Relaxed point defects in RbSbS3 (Pca21)

Each is one defect in a periodic cell, named by the atoms that it adds and removes. Nearby atoms may have rearranged, and its site needn't be the most stable one. Unless it was free, the lattice is the bulk crystal's, which may come from another functional.

One Sb vacancy (Rb16S48Sb15, net moment 1 μB), relaxed in r2SCAN+rVV10:
79
Lattice="0 9.5263 -7.6564 0 -9.5263 -7.6564 -16.047 0 -15.3129" pbc="T T T"
Rb -13.584 -0.645 -26.827
S -12.719 -2.925 -24.409
S -12.723 1.826 -24.427
S -15.587 -0.615 -24.043
S -15.576 4.214 -23.972
S -15.399 -5.647 -23.909
Rb -10.547 -0.651 -22.974
Sb -14.049 -3.798 -22.715
Sb -14.074 0.964 -22.742
Sb -14.041 5.809 -22.728
S -15.882 -2.032 -22.584
S -15.815 2.811 -22.489
S -15.796 7.68 -22.53
S -11.419 -2.86 -20.576
S -11.408 1.91 -20.639
S -11.396 6.656 -20.596
S -8.586 -0.538 -20.158
Rb -13.573 4.196 -19.171
Rb -13.555 -5.436 -19.109
Rb -13.579 -0.609 -19.056
Rb -5.552 0.645 -19.132
Sb -10.067 -3.741 -18.901
Sb -10.077 1.078 -18.925
Sb -10.033 5.788 -18.923
S -8.311 -1.913 -18.659
S -8.272 2.85 -18.704
S -12.701 -2.924 -16.797
S -4.712 -1.847 -16.788
S -12.654 1.998 -16.803
S -4.701 2.899 -16.779
S -7.558 -4.182 -16.382
S -7.617 0.588 -16.365
S -7.556 5.36 -16.362
S -15.617 -0.468 -16.309
S -14.221 2.297 -15.552
Rb -10.544 -5.407 -15.334
Rb -10.708 -0.565 -15.288
Rb -2.531 0.654 -15.315
Rb -10.543 4.156 -15.26
Sb -6.029 -5.738 -15.106
Sb -6.077 -0.982 -15.11
Sb -6.052 3.767 -15.096
S -7.841 -2.802 -14.886
S -7.826 1.965 -14.852
S -7.778 -7.564 -14.841
S -7.79 6.72 -14.84
S -3.39 -1.824 -12.981
S -3.357 2.912 -12.977
S -3.378 -6.642 -12.927
S -11.454 1.85 -12.942
S -8.518 -5.3 -12.555
S -8.539 -0.558 -12.566
S -0.487 0.624 -12.565
S -8.547 4.207 -12.516
Rb -5.521 -4.089 -11.483
Rb -5.556 0.672 -11.493
Rb -5.556 5.433 -11.496
Sb -1.99 -5.793 -11.268
Sb -2.017 -0.956 -11.312
Sb -10.074 0.995 -11.284
Sb -2.038 3.78 -11.267
S -0.287 -2.816 -11.052
S -8.27 -1.916 -11.046
S -0.286 1.959 -11.011
S -8.327 2.823 -11.011
S -4.672 -1.855 -9.106
S -4.681 2.912 -9.134
S -7.542 0.584 -8.693
Rb -2.519 -4.137 -7.676
Rb -2.521 0.661 -7.671
Rb -2.537 5.446 -7.665
Sb -6.025 -0.989 -7.425
S -3.358 -1.895 -5.276
S -0.505 -4.194 -4.888
S -0.512 0.537 -4.914
S -0.545 5.341 -4.907
Sb -1.998 -1.024 -3.596
S -0.228 -2.838 -3.363
S -0.215 1.92 -3.423
